Relaxed point defects in Sn3Ir2Te3 (R-3)

Each is one defect in a periodic cell, named by the atoms that it adds and removes. Nearby atoms may have rearranged, and its site needn't be the most stable one. Unless it was free, the lattice is the bulk crystal's, which may come from another functional.

One interstitial Ir atom (Ir17Sn24Te24, charge -2, atomic moments summing to 0.9 μB), loosely relaxed in r2SCAN+rVV10:
65
Lattice="-6.6188 -11.4641 0 -13.2376 0 0 0 -7.6428 -10.8278" pbc="T T T"
Sn -7.784 -13.291 -10.672
Sn -4.613 -11.416 -10.541
Sn -7.528 -10.199 -10.032
Sn -9.968 -7.055 -9.986
Sn -8.781 -16.632 -9.941
Sn -14.3 -10.702 -9.949
Ir -13.265 -15.275 -9.507
Ir -6.616 -15.262 -9.418
Ir -9.983 -9.571 -9.393
Ir -3.286 -9.49 -9.431
Te -17.539 -13.941 -9.153
Te -10.105 -12.252 -9.226
Te -5.637 -8.197 -9.182
Ir -6.43 -12.289 -8.472
Te -11.004 -15.484 -8.151
Te -14.545 -17.138 -8.143
Te -14.168 -13.199 -8.105
Te -12.297 -9.678 -8.105
Te -2.258 -7.409 -8.115
Te -11.922 -5.782 -8.139
Te -3.298 -10.686 -7.065
Te -7.638 -14.755 -7.046
Te -8.951 -8.939 -7.029
Ir -9.943 -13.411 -6.853
Ir -16.493 -13.372 -6.802
Ir -6.623 -7.583 -6.791
Ir -13.243 -7.613 -6.746
Sn -8.136 -11.574 -6.295
Sn -4.478 -6.226 -6.308
Sn -9.815 -4.455 -6.307
Sn -12.11 -12.144 -6.247
Sn -5.535 -13.301 -5.613
Sn -5.474 -9.537 -5.524
Sn -14.347 -9.476 -5.292
Sn -14.302 -5.755 -5.265
Sn -11.129 -7.667 -5.218
Sn -10.044 -14.568 -4.504
Sn -15.389 -12.824 -4.495
Sn -7.679 -6.886 -4.506
Ir -6.576 -11.441 -4.133
Ir -13.267 -11.439 -4.022
Ir -9.932 -5.697 -4.017
Ir -3.335 -5.678 -4.037
Te -10.961 -10.099 -3.771
Te -3.296 -8.334 -3.758
Te -12.248 -4.386 -3.77
Te -7.924 -13.262 -2.778
Te -7.636 -9.413 -2.762
Te -17.605 -11.618 -2.701
Te -5.657 -5.843 -2.719
Te -8.891 -3.592 -2.671
Te -5.372 -1.913 -2.655
Te -10.019 -6.894 -1.659
Te -2.309 -5.113 -1.664
Te -14.276 -10.87 -1.63
Ir -16.588 -9.509 -1.394
Ir -9.939 -9.535 -1.377
Ir -6.639 -3.832 -1.357
Ir -13.25 -3.747 -1.408
Sn -9.835 -12.08 -0.912
Sn -5.615 -8.333 -0.929
Sn -11.064 -2.412 -0.894
Sn -12.239 -9.51 -0.184
Sn -15.355 -7.59 -0.206
Sn -12.216 -5.767 -0.166

One interstitial Te atom (Ir16Sn24Te25, charge +2), relaxed in r2SCAN+rVV10:
65
Lattice="-6.6188 -11.4641 0 -13.2376 0 0 0 -7.6428 -10.8278" pbc="T T T"
Sn -7.634 -13.361 -10.74
Sn -7.631 -9.663 -10.739
Sn -8.714 -16.688 -9.938
Sn -14.269 -10.811 -9.902
Sn -9.958 -7.054 -9.93
Ir -6.54 -15.35 -9.472
Ir -13.157 -15.315 -9.463
Ir -9.877 -9.597 -9.437
Te -17.403 -14.167 -9.335
Ir -3.393 -9.721 -9.318
Te -9.826 -12.247 -9.182
Te -5.626 -8.219 -9.181
Te -11.888 -5.818 -8.153
Te -14.487 -17.151 -8.091
Te -10.903 -15.508 -8.096
Te -14.183 -13.256 -8.128
Te -5.374 -11.458 -8.131
Te -12.216 -9.728 -8.138
Te -2.232 -7.519 -8.122
Te -7.544 -14.703 -7.091
Te -8.846 -9.035 -7.066
Ir -16.631 -13.256 -6.906
Ir -9.87 -13.41 -6.806
Te -16.166 -10.586 -6.814
Ir -13.16 -7.655 -6.777
Ir -6.575 -7.643 -6.789
Sn -16.451 -15.889 -6.343
Sn -12.128 -12.218 -6.31
Sn -4.419 -6.302 -6.3
Sn -8.723 -11.478 -5.503
Sn -5.486 -9.66 -5.537
Sn -18.787 -13.449 -5.403
Sn -14.249 -5.75 -5.36
Sn -10.967 -7.693 -5.342
Sn -14.063 -9.377 -5.091
Sn -15.379 -12.83 -4.506
Sn -7.616 -6.93 -4.521
Sn -3.343 -3.208 -4.52
Ir -9.864 -5.729 -4.051
Ir -13.16 -11.516 -4.015
Ir -6.568 -11.502 -4.019
Ir -3.24 -5.751 -4.045
Te -10.87 -10.157 -3.751
Te -16.397 -8.396 -3.737
Te -12.188 -4.478 -3.739
Te -5.576 -5.935 -2.753
Te -17.54 -11.686 -2.685
Te -7.549 -9.444 -2.701
Te -8.83 -3.662 -2.739
Te -5.266 -2 -2.725
Te -1.257 -1.896 -2.653
Te -9.892 -6.949 -1.672
Te -15.36 -5.29 -1.714
Te -14.16 -10.934 -1.632
Ir -16.473 -9.623 -1.392
Ir -9.858 -9.619 -1.369
Ir -6.556 -3.875 -1.413
Ir -13.178 -3.839 -1.368
Sn -5.507 -8.445 -0.94
Sn -11.029 -2.474 -0.887
Sn -3.222 -0.717 -0.846
Sn -15.238 -7.729 -0.17
Sn -12.109 -9.522 -0.127
Sn -12.04 -5.803 -0.088
Sn -4.304 -4.04 -0.102

One interstitial Te atom (Ir16Sn24Te25, charge +4), relaxed in r2SCAN+rVV10:
65
Lattice="-6.6188 -11.4641 0 -13.2376 0 0 0 -7.6428 -10.8278" pbc="T T T"
Sn -4.215 -11.487 -10.813
Sn -7.728 -9.404 -10.769
Sn -8.844 -16.622 -9.855
Sn -14.239 -10.71 -9.885
Sn -10.043 -6.983 -9.888
Ir -13.213 -15.297 -9.433
Ir -6.655 -15.096 -9.443
Te -6.89 -12.325 -9.353
Ir -9.938 -9.538 -9.413
Ir -3.266 -9.536 -9.424
Te -17.429 -13.962 -9.156
Te -9.824 -12.156 -9.087
Te -5.61 -8.278 -9.148
Te -18.621 -17.183 -8.147
Te -14.525 -17.164 -8.085
Te -10.973 -15.462 -8.055
Te -14.191 -13.229 -8.073
Te -12.245 -9.691 -8.098
Te -2.258 -7.449 -8.115
Te -8.874 -9.008 -7.05
Te -7.628 -14.724 -6.962
Te -16.551 -10.717 -7.044
Ir -16.524 -13.374 -6.775
Ir -9.923 -13.374 -6.768
Ir -13.235 -7.629 -6.78
Ir -6.602 -7.64 -6.778
Sn -12.184 -12.208 -6.272
Sn -4.446 -6.284 -6.29
Sn -9.803 -4.444 -6.292
Sn -5.539 -13.314 -5.497
Sn -8.773 -11.434 -5.474
Sn -5.494 -9.599 -5.48
Sn -11.042 -7.706 -5.371
Sn -14.32 -9.522 -5.311
Sn -14.273 -5.815 -5.253
Sn -15.396 -12.839 -4.478
Sn -7.68 -6.916 -4.528
Sn -3.408 -3.19 -4.475
Ir -13.238 -11.502 -3.993
Ir -6.609 -11.458 -4.022
Ir -9.95 -5.749 -4.035
Ir -3.289 -5.736 -4.001
Te -10.945 -10.159 -3.756
Te -16.493 -8.399 -3.75
Te -12.238 -4.384 -3.761
Te -7.902 -13.333 -2.679
Te -17.586 -11.657 -2.672
Te -7.593 -9.425 -2.655
Te -5.618 -5.868 -2.714
Te -8.908 -3.66 -2.652
Te -5.352 -1.99 -2.63
Te -10.276 -7.046 -1.833
Te -14.221 -10.821 -1.653
Te -15.444 -5.225 -1.672
Ir -16.533 -9.572 -1.36
Ir -9.932 -9.57 -1.372
Ir -13.224 -3.807 -1.355
Ir -6.637 -3.883 -1.151
Sn -5.536 -8.388 -0.884
Sn -11.091 -2.428 -0.863
Sn -3.164 -0.637 -0.871
Sn -7.875 -6.242 -0.656
Sn -15.311 -7.677 -0.123
Sn -12.22 -5.784 -0.068
Sn -12.156 -9.596 -0.01

One interstitial Te atom (Ir16Sn24Te25, charge -2), loosely relaxed in r2SCAN+rVV10:
65
Lattice="-6.6188 -11.4641 0 -13.2376 0 0 0 -7.6428 -10.8278" pbc="T T T"
Sn -7.662 -13.238 -10.562
Sn -4.562 -11.481 -10.563
Sn -7.643 -9.664 -10.578
Sn -16.649 -18.479 -9.953
Sn -8.767 -16.646 -9.953
Sn -14.301 -10.739 -9.953
Ir -13.236 -15.288 -9.508
Ir -6.598 -15.331 -9.437
Ir -9.979 -9.549 -9.439
Ir -3.284 -9.514 -9.438
Te -17.492 -14.01 -9.2
Te -10.014 -12.236 -9.205
Te -5.599 -8.139 -9.209
Te -14.547 -17.133 -8.141
Te -10.984 -15.501 -8.137
Te -14.177 -13.231 -8.131
Te -6.617 -11.469 -8.131
Te -12.293 -9.702 -8.127
Te -2.253 -7.431 -8.123
Te -11.927 -5.795 -8.118
Te -16.46 -10.699 -7.056
Te -8.978 -8.918 -7.056
Te -7.638 -14.79 -7.045
Ir -16.489 -13.384 -6.816
Ir -9.955 -13.418 -6.82
Ir -13.237 -7.643 -6.755
Ir -6.637 -7.595 -6.816
Sn -12.173 -12.191 -6.301
Sn -4.466 -6.281 -6.305
Sn -9.825 -4.454 -6.302
Sn -5.591 -13.261 -5.686
Sn -8.67 -11.451 -5.703
Sn -5.563 -9.679 -5.684
Sn -14.331 -9.492 -5.28
Sn -11.088 -7.674 -5.277
Sn -14.294 -5.781 -5.273
Sn -10.038 -14.646 -4.514
Sn -15.386 -12.845 -4.513
Sn -7.66 -6.911 -4.513
Ir -6.612 -11.465 -4.084
Ir -13.235 -11.481 -4.032
Ir -9.914 -5.726 -4.032
Ir -3.327 -5.726 -4.031
Te -10.938 -10.117 -3.778
Te -16.53 -8.389 -3.775
Te -12.245 -4.419 -3.78
Te -7.905 -13.329 -2.738
Te -17.596 -11.653 -2.726
Te -7.585 -9.415 -2.73
Te -5.648 -5.873 -2.701
Te -8.88 -3.636 -2.704
Te -5.329 -1.956 -2.697
Te -9.944 -6.903 -1.655
Te -15.528 -5.171 -1.653
Te -14.232 -10.864 -1.649
Ir -16.566 -9.563 -1.396
Ir -9.905 -9.565 -1.399
Ir -13.238 -3.799 -1.396
Ir -6.622 -3.819 -1.352
Sn -9.815 -12.11 -0.916
Sn -5.58 -8.373 -0.914
Sn -11.084 -2.44 -0.914
Sn -12.177 -9.508 -0.158
Sn -15.389 -7.615 -0.154
Sn -12.143 -5.796 -0.157

One interstitial Te atom (Ir16Sn24Te25, charge +1, atomic moments summing to 0.7 μB), relaxed in r2SCAN+rVV10:
65
Lattice="-6.6188 -11.4641 0 -13.2376 0 0 0 -7.6428 -10.8278" pbc="T T T"
Sn -7.632 -13.355 -10.751
Sn -4.409 -11.526 -10.703
Sn -7.598 -9.622 -10.734
Sn -14.211 -10.749 -9.951
Sn -8.711 -16.664 -9.942
Sn -9.935 -7.047 -9.932
Ir -13.163 -15.307 -9.462
Ir -6.528 -15.343 -9.475
Ir -3.21 -9.55 -9.454
Te -17.394 -14.121 -9.356
Ir -9.841 -9.592 -9.435
Te -9.803 -12.248 -9.173
Te -5.552 -8.244 -9.186
Te -11.875 -5.817 -8.155
Te -14.466 -17.163 -8.101
Te -10.908 -15.503 -8.099
Te -14.2 -13.242 -8.126
Te -12.18 -9.738 -8.142
Te -2.18 -7.459 -8.143
Te -5.807 -11.885 -7.858
Te -7.554 -14.751 -7.062
Te -8.815 -9.037 -7.059
Te -16.374 -10.609 -7.028
Ir -16.67 -13.287 -6.905
Ir -9.861 -13.421 -6.797
Ir -13.142 -7.668 -6.784
Ir -6.548 -7.654 -6.796
Sn -16.452 -15.91 -6.36
Sn -12.121 -12.227 -6.316
Sn -4.392 -6.305 -6.307
Sn -8.709 -11.485 -5.494
Sn -5.488 -9.655 -5.51
Sn -18.795 -13.512 -5.312
Sn -10.964 -7.705 -5.337
Sn -14.245 -5.811 -5.332
Sn -14.175 -9.455 -5.222
Sn -15.402 -12.804 -4.544
Sn -7.584 -6.919 -4.522
Sn -3.345 -3.218 -4.511
Ir -9.843 -5.734 -4.06
Ir -13.182 -11.51 -4.045
Ir -6.567 -11.502 -3.982
Ir -3.239 -5.758 -4.036
Te -10.891 -10.143 -3.76
Te -16.421 -8.406 -3.753
Te -12.186 -4.556 -3.724
Te -8.807 -3.646 -2.759
Te -17.535 -11.681 -2.668
Te -7.541 -9.427 -2.696
Te -5.559 -5.909 -2.725
Te -5.258 -1.982 -2.729
Te -1.242 -1.914 -2.663
Te -9.881 -6.923 -1.675
Te -15.407 -5.237 -1.669
Te -14.15 -10.917 -1.65
Ir -16.465 -9.612 -1.396
Ir -9.855 -9.578 -1.389
Ir -13.143 -3.849 -1.375
Ir -6.546 -3.849 -1.39
Sn -5.492 -8.424 -0.94
Sn -10.989 -2.49 -0.89
Sn -3.158 -0.658 -0.909
Sn -15.225 -7.691 -0.201
Sn -12.096 -9.546 -0.099
Sn -12.034 -5.805 -0.082

One interstitial Te atom (Ir16Sn24Te25, charge -1, atomic moments summing to 0.7 μB), loosely relaxed in r2SCAN+rVV10:
65
Lattice="-6.6188 -11.4641 0 -13.2376 0 0 0 -7.6428 -10.8278" pbc="T T T"
Sn -7.688 -9.604 -10.7
Sn -7.689 -13.249 -10.625
Sn -4.537 -11.479 -10.613
Sn -14.295 -10.746 -9.952
Sn -16.658 -18.471 -9.944
Sn -8.763 -16.64 -9.948
Ir -13.236 -15.297 -9.495
Ir -6.602 -15.302 -9.441
Ir -9.97 -9.551 -9.45
Ir -3.282 -9.527 -9.436
Te -17.509 -13.978 -9.196
Te -10.006 -12.227 -9.209
Te -5.612 -8.204 -9.201
Te -14.534 -17.15 -8.132
Te -10.98 -15.496 -8.126
Te -14.183 -13.234 -8.125
Te -6.62 -11.467 -8.129
Te -12.287 -9.698 -8.133
Te -2.258 -7.433 -8.133
Te -11.936 -5.777 -8.126
Te -7.627 -14.727 -7.057
Te -8.962 -8.95 -7.061
Te -16.462 -10.704 -7.05
Ir -16.5 -13.38 -6.806
Ir -9.956 -13.403 -6.821
Ir -13.237 -7.633 -6.769
Ir -6.631 -7.626 -6.814
Sn -12.179 -12.185 -6.302
Sn -4.471 -6.286 -6.308
Sn -9.812 -4.459 -6.312
Sn -5.548 -13.327 -5.562
Sn -8.698 -11.451 -5.648
Sn -5.543 -9.681 -5.632
Sn -14.327 -9.488 -5.291
Sn -11.09 -7.672 -5.287
Sn -14.301 -5.777 -5.292
Sn -10.039 -14.644 -4.521
Sn -15.383 -12.838 -4.509
Sn -7.66 -6.924 -4.517
Ir -6.613 -11.475 -4.058
Ir -13.235 -11.473 -4.028
Ir -9.914 -5.73 -4.04
Ir -3.324 -5.723 -4.041
Te -10.949 -10.104 -3.766
Te -16.52 -8.384 -3.773
Te -12.239 -4.439 -3.768
Te -7.914 -13.337 -2.723
Te -17.592 -11.647 -2.709
Te -7.588 -9.417 -2.717
Te -5.646 -5.87 -2.716
Te -8.88 -3.643 -2.724
Te -5.325 -1.952 -2.711
Te -14.237 -10.847 -1.66
Te -9.953 -6.907 -1.658
Te -15.521 -5.18 -1.663
Ir -16.564 -9.558 -1.39
Ir -9.907 -9.567 -1.388
Ir -13.237 -3.808 -1.399
Ir -6.621 -3.814 -1.374
Sn -5.578 -8.359 -0.912
Sn -11.084 -2.449 -0.921
Sn -3.199 -0.648 -0.91
Sn -12.17 -9.513 -0.139
Sn -15.385 -7.615 -0.144
Sn -12.143 -5.796 -0.14

Sn in place of one Ir atom (Ir15Sn25Te24, charge +1), relaxed in r2SCAN+rVV10:
64
Lattice="-6.6188 -11.4641 0 -13.2376 0 0 0 -7.6428 -10.8278" pbc="T T T"
Sn -7.736 -13.314 -10.74
Sn -4.456 -11.506 -10.746
Sn -7.676 -9.582 -10.744
Sn -8.782 -16.625 -9.954
Sn -14.305 -10.753 -9.952
Sn -16.629 -18.48 -9.949
Ir -13.24 -15.287 -9.485
Ir -6.623 -15.265 -9.471
Ir -9.922 -9.567 -9.464
Ir -3.325 -9.559 -9.472
Te -4.328 -13.929 -9.189
Te -9.896 -12.216 -9.191
Te -5.637 -8.24 -9.201
Te -18.457 -17.12 -8.211
Te -12.227 -9.828 -8.218
Te -2.402 -7.434 -8.223
Te -14.516 -17.165 -8.128
Te -10.974 -15.459 -8.125
Te -14.224 -13.238 -8.123
Te -7.608 -14.626 -7.091
Te -3.405 -10.749 -7.097
Te -8.848 -9.04 -7.101
Ir -16.54 -13.383 -6.806
Ir -9.941 -13.374 -6.805
Ir -6.604 -7.631 -6.803
Sn -13.23 -7.641 -6.581
Sn -12.208 -12.236 -6.303
Sn -4.487 -6.236 -6.305
Sn -9.766 -4.446 -6.3
Sn -5.541 -13.339 -5.506
Sn -8.787 -11.454 -5.504
Sn -5.529 -9.588 -5.494
Sn -14.569 -9.719 -5.288
Sn -10.771 -7.754 -5.284
Sn -1.133 -5.472 -5.273
Sn -10.051 -14.605 -4.501
Sn -15.426 -12.858 -4.498
Sn -7.62 -6.92 -4.498
Ir -6.62 -11.464 -4.059
Ir -13.26 -11.526 -4.019
Ir -9.863 -5.717 -4.019
Ir -3.351 -5.68 -4.016
Te -10.949 -10.151 -3.757
Te -3.315 -8.364 -3.752
Te -12.214 -4.401 -3.762
Te -7.912 -13.33 -2.701
Te -17.597 -11.649 -2.691
Te -7.59 -9.41 -2.694
Te -5.649 -5.87 -2.702
Te -8.883 -3.632 -2.701
Te -5.33 -1.958 -2.693
Te -9.954 -6.902 -1.651
Te -15.525 -5.172 -1.652
Te -14.236 -10.87 -1.645
Ir -16.555 -9.561 -1.39
Ir -9.921 -9.558 -1.397
Ir -13.235 -3.811 -1.393
Ir -6.623 -3.825 -1.36
Sn -9.837 -12.108 -0.921
Sn -5.567 -8.352 -0.916
Sn -11.072 -2.461 -0.916
Sn -12.173 -9.522 -0.114
Sn -15.409 -7.618 -0.108
Sn -12.139 -5.781 -0.111

Sn in place of one Ir atom (Ir15Sn25Te24, charge +3, atomic moments summing to 1.4 μB), relaxed in r2SCAN+rVV10:
64
Lattice="-6.6188 -11.4641 0 -13.2376 0 0 0 -7.6428 -10.8278" pbc="T T T"
Sn -7.724 -13.316 -10.743
Sn -4.455 -11.497 -10.749
Sn -7.677 -9.591 -10.74
Sn -16.613 -18.486 -9.97
Sn -8.784 -16.614 -9.966
Sn -14.32 -10.762 -9.973
Ir -13.239 -15.287 -9.489
Ir -6.618 -15.281 -9.465
Ir -9.929 -9.559 -9.459
Ir -3.316 -9.551 -9.466
Te -4.322 -13.919 -9.194
Te -9.895 -12.219 -9.192
Te -5.641 -8.233 -9.203
Te -18.447 -17.109 -8.206
Te -12.219 -9.847 -8.212
Te -2.43 -7.427 -8.212
Te -14.521 -17.158 -8.138
Te -10.975 -15.461 -8.134
Te -14.218 -13.236 -8.133
Te -7.605 -14.619 -7.103
Te -3.406 -10.748 -7.11
Te -8.844 -9.043 -7.111
Ir -16.532 -13.372 -6.812
Ir -9.936 -13.385 -6.809
Ir -6.619 -7.627 -6.808
Sn -13.236 -7.643 -6.699
Sn -16.36 -15.891 -6.295
Sn -12.207 -12.273 -6.293
Sn -4.524 -6.214 -6.295
Sn -5.533 -13.329 -5.513
Sn -8.785 -11.463 -5.51
Sn -5.542 -9.59 -5.506
Sn -14.601 -9.736 -5.267
Sn -10.743 -7.778 -5.261
Sn -1.13 -5.424 -5.263
Sn -10.063 -14.607 -4.5
Sn -15.42 -12.877 -4.498
Sn -7.615 -6.91 -4.499
Ir -6.621 -11.465 -4.061
Ir -13.251 -11.516 -4.028
Ir -9.879 -5.714 -4.03
Ir -3.346 -5.702 -4.026
Te -3.326 -8.355 -3.75
Te -12.196 -4.395 -3.758
Te -10.957 -10.165 -3.75
Te -7.916 -13.332 -2.71
Te -17.594 -11.652 -2.704
Te -7.589 -9.409 -2.704
Te -5.642 -5.862 -2.703
Te -8.879 -3.644 -2.698
Te -5.339 -1.959 -2.694
Te -9.951 -6.897 -1.654
Te -15.527 -5.174 -1.656
Te -14.231 -10.875 -1.644
Ir -16.549 -9.558 -1.406
Ir -9.923 -9.553 -1.408
Ir -13.236 -3.815 -1.404
Ir -6.62 -3.823 -1.365
Sn -9.833 -12.103 -0.925
Sn -5.568 -8.369 -0.918
Sn -11.079 -2.456 -0.92
Sn -12.175 -9.513 -0.126
Sn -15.399 -7.618 -0.121
Sn -12.14 -5.785 -0.119

Sn in place of one Ir atom (Ir15Sn25Te24, charge -1), relaxed in r2SCAN+rVV10:
64
Lattice="-6.6188 -11.4641 0 -13.2376 0 0 0 -7.6428 -10.8278" pbc="T T T"
Sn -4.444 -11.511 -10.762
Sn -7.739 -13.315 -10.745
Sn -7.666 -9.572 -10.75
Sn -8.773 -16.635 -9.945
Sn -14.303 -10.755 -9.937
Sn -10.012 -7.019 -9.939
Ir -13.244 -15.287 -9.486
Ir -6.614 -15.256 -9.476
Ir -9.914 -9.577 -9.479
Ir -3.333 -9.563 -9.485
Te -4.323 -13.926 -9.205
Te -9.897 -12.219 -9.2
Te -5.627 -8.226 -9.205
Te -18.415 -17.08 -8.189
Te -12.211 -9.842 -8.205
Te -2.463 -7.431 -8.198
Te -14.508 -17.176 -8.12
Te -10.981 -15.451 -8.116
Te -14.233 -13.248 -8.112
Te -7.603 -14.582 -7.109
Te -3.478 -10.779 -7.127
Te -8.786 -9.099 -7.128
Ir -16.561 -13.396 -6.815
Ir -9.943 -13.359 -6.807
Ir -6.59 -7.64 -6.804
Sn -13.232 -7.626 -6.63
Sn -16.379 -15.908 -6.3
Sn -12.206 -12.226 -6.313
Sn -4.499 -6.227 -6.301
Sn -5.553 -13.33 -5.513
Sn -8.779 -11.455 -5.5
Sn -5.532 -9.601 -5.491
Sn -14.575 -9.738 -5.357
Sn -10.744 -7.724 -5.348
Sn -1.143 -5.46 -5.3
Sn -10.048 -14.605 -4.51
Sn -15.435 -12.849 -4.513
Sn -7.623 -6.935 -4.505
Ir -13.268 -11.535 -4.028
Ir -6.623 -11.472 -4.05
Ir -9.843 -5.707 -4.01
Ir -3.366 -5.673 -4.014
Te -10.963 -10.131 -3.766
Te -3.3 -8.361 -3.752
Te -12.198 -4.396 -3.761
Te -7.915 -13.336 -2.698
Te -17.598 -11.657 -2.69
Te -7.594 -9.417 -2.684
Te -5.657 -5.877 -2.706
Te -8.881 -3.605 -2.696
Te -5.317 -1.956 -2.696
Te -14.246 -10.872 -1.664
Te -9.958 -6.899 -1.656
Te -15.519 -5.182 -1.661
Ir -16.565 -9.571 -1.385
Ir -9.918 -9.551 -1.393
Ir -13.235 -3.811 -1.387
Ir -6.617 -3.827 -1.356
Sn -9.832 -12.099 -0.92
Sn -5.572 -8.357 -0.92
Sn -11.071 -2.462 -0.921
Sn -12.175 -9.532 -0.116
Sn -15.415 -7.627 -0.107
Sn -12.14 -5.782 -0.111

Sn in place of one Ir atom (Ir15Sn25Te24, charge +2, atomic moments summing to 0.7 μB), relaxed in r2SCAN+rVV10:
64
Lattice="-6.6188 -11.4641 0 -13.2376 0 0 0 -7.6428 -10.8278" pbc="T T T"
Sn -7.73 -13.307 -10.749
Sn -4.451 -11.492 -10.746
Sn -7.679 -9.582 -10.745
Sn -8.787 -16.61 -9.964
Sn -14.314 -10.759 -9.965
Sn -16.626 -18.473 -9.95
Ir -13.239 -15.287 -9.488
Ir -6.622 -15.26 -9.48
Ir -9.927 -9.558 -9.458
Ir -3.31 -9.546 -9.469
Te -4.326 -13.924 -9.201
Te -9.9 -12.216 -9.193
Te -5.636 -8.237 -9.204
Te -18.471 -17.114 -8.215
Te -12.212 -9.84 -8.208
Te -2.419 -7.407 -8.22
Te -14.516 -17.163 -8.134
Te -10.975 -15.461 -8.128
Te -14.226 -13.238 -8.129
Te -7.606 -14.62 -7.108
Te -3.405 -10.75 -7.104
Te -8.85 -9.039 -7.108
Ir -16.544 -13.383 -6.815
Ir -9.938 -13.382 -6.808
Ir -6.612 -7.634 -6.809
Sn -13.238 -7.691 -6.638
Sn -16.382 -15.91 -6.311
Sn -12.212 -12.272 -6.287
Sn -4.505 -6.232 -6.305
Sn -5.54 -13.329 -5.513
Sn -8.792 -11.456 -5.505
Sn -5.531 -9.59 -5.501
Sn -14.584 -9.735 -5.286
Sn -10.769 -7.757 -5.275
Sn -1.121 -5.437 -5.271
Sn -10.051 -14.61 -4.501
Sn -15.432 -12.862 -4.505
Sn -7.614 -6.907 -4.507
Ir -6.622 -11.463 -4.061
Ir -13.261 -11.532 -4.02
Ir -9.87 -5.714 -4.025
Ir -3.337 -5.702 -4.031
Te -10.957 -10.151 -3.757
Te -3.321 -8.371 -3.753
Te -12.192 -4.398 -3.758
Te -7.909 -13.332 -2.709
Te -17.596 -11.651 -2.699
Te -7.59 -9.404 -2.704
Te -5.638 -5.862 -2.708
Te -8.873 -3.635 -2.708
Te -5.326 -1.956 -2.695
Te -9.953 -6.897 -1.653
Te -15.522 -5.181 -1.656
Te -14.239 -10.876 -1.646
Ir -16.555 -9.564 -1.395
Ir -9.922 -9.553 -1.407
Ir -13.233 -3.815 -1.401
Ir -6.616 -3.818 -1.365
Sn -9.832 -12.104 -0.928
Sn -5.565 -8.357 -0.921
Sn -11.071 -2.457 -0.921
Sn -12.176 -9.52 -0.123
Sn -15.406 -7.623 -0.112
Sn -12.14 -5.785 -0.117

Sn in place of one Ir atom (Ir15Sn25Te24, charge +4, atomic moments summing to 0.7 μB), relaxed in r2SCAN+rVV10:
64
Lattice="-6.6188 -11.4641 0 -13.2376 0 0 0 -7.6428 -10.8278" pbc="T T T"
Sn -7.721 -13.306 -10.744
Sn -4.45 -11.487 -10.747
Sn -7.675 -9.592 -10.734
Sn -16.611 -18.481 -9.969
Sn -8.791 -16.603 -9.969
Sn -14.323 -10.771 -9.981
Ir -13.24 -15.288 -9.488
Ir -6.619 -15.275 -9.469
Ir -9.93 -9.552 -9.45
Ir -3.302 -9.545 -9.459
Te -4.319 -13.916 -9.201
Te -9.905 -12.218 -9.187
Te -5.635 -8.227 -9.198
Te -18.459 -17.104 -8.209
Te -12.206 -9.845 -8.201
Te -2.446 -7.408 -8.209
Te -14.522 -17.157 -8.141
Te -10.979 -15.462 -8.135
Te -14.218 -13.236 -8.136
Te -7.608 -14.608 -7.119
Te -3.405 -10.749 -7.107
Te -8.841 -9.041 -7.113
Ir -16.533 -13.374 -6.816
Ir -9.938 -13.393 -6.807
Ir -6.625 -7.626 -6.807
Sn -13.249 -7.679 -6.745
Sn -16.361 -15.895 -6.303
Sn -12.213 -12.296 -6.28
Sn -4.535 -6.21 -6.294
Sn -5.53 -13.321 -5.517
Sn -8.793 -11.465 -5.507
Sn -5.544 -9.59 -5.507
Sn -14.605 -9.749 -5.262
Sn -1.13 -5.372 -5.25
Sn -10.738 -7.784 -5.241
Sn -10.068 -14.61 -4.494
Sn -15.426 -12.879 -4.501
Sn -7.609 -6.899 -4.499
Ir -6.625 -11.465 -4.058
Ir -13.253 -11.525 -4.022
Ir -9.885 -5.712 -4.031
Ir -3.335 -5.723 -4.035
Te -10.964 -10.169 -3.745
Te -3.33 -8.363 -3.75
Te -12.173 -4.392 -3.75
Te -7.915 -13.335 -2.71
Te -17.593 -11.654 -2.707
Te -7.588 -9.406 -2.707
Te -5.631 -5.858 -2.698
Te -8.866 -3.648 -2.702
Te -5.336 -1.957 -2.689
Te -9.948 -6.892 -1.651
Te -15.524 -5.183 -1.657
Te -14.235 -10.884 -1.64
Ir -16.548 -9.561 -1.409
Ir -9.927 -9.549 -1.414
Ir -13.233 -3.821 -1.41
Ir -6.613 -3.818 -1.365
Sn -9.827 -12.1 -0.923
Sn -5.566 -8.378 -0.915
Sn -11.076 -2.455 -0.921
Sn -12.18 -9.513 -0.128
Sn -15.398 -7.623 -0.122
Sn -12.142 -5.791 -0.121
